Computed properties of Nb5VIrAu (Pmm2)

This crystal was modelled from V6IrAu (Pm-3; itself a constructed crystal) by replacing 83.3% of the V by Nb in an ordered pattern.

How was it computed?
We optimised the atoms and lattice with plane-wave r2SCAN, keeping the symmetry. For comparison we relaxed it with PBEsol and the machine-learned potential PET-OMat-S.

Computing times, on virtual CPUs of a shared AMD EPYC server
Method | k-points | One run
r2SCAN | 8×8×8 | 3.1 min on 1 CPU
PBEsol | 8×8×8 | 2.5 min on 1 CPU
PET-OMat-S | n/a | under 1 s on 1 CPU
One run is the wall time to compute the 8-atom cell from scratch, at fixed geometry with those k-points, plus any analysis of its bands, orbitals and charges, which differs between methods.

The density of states is a broadened average over interpolated bands, and can be 20% or more from the value at the Fermi level itself.

Where are the atoms?
data_Nb5VIrAu
_symmetry_space_group_name_H-M 'Pmm2'
_symmetry_Int_Tables_number 25
_cell_length_a 5.135
_cell_length_b 5.136
_cell_length_c 5.104
_cell_angle_alpha 90
_cell_angle_beta 90
_cell_angle_gamma 90
loop_
_atom_site_label
_atom_site_fract_x
_atom_site_fract_y
_atom_site_fract_z
Nb1 0.5 0.2463 0.0027
V1 0 0.5 0.2463
Nb2 0 0.5 0.7576
Nb3 0.2443 0 0.4961
Ir1 0 0 0.0018
Au1 0.5 0.5 0.4967

What does the calculation predict?
Formation energy (eV/atom): r2SCAN gives −0.282, PBEsol gives −0.260, PET-OMat-S gives −0.225
Volume per atom (Å³): r2SCAN gives 16.82, PBEsol gives 16.46, PET-OMat-S gives 17.12
Bulk modulus (GPa): r2SCAN gives 215, PBEsol gives 221, PET-OMat-S gives 195
Density of states within 0.4 eV of E_F (states/eV per atom): r2SCAN gives 0.93, PBEsol gives 0.98
Shear modulus (GPa): r2SCAN gives 91, PBEsol gives 92, PET-OMat-S gives 76

It has no band gap in r2SCAN, and the states at the Fermi level are mainly Nb d and V d.

What is known of its stability?
At 0 K, PBEsol finds no imaginary vibration at the zone centre. Its r2SCAN energy of mixing from V6IrAu and Nb6IrAu in the Pm-3 structure is +30 meV/atom.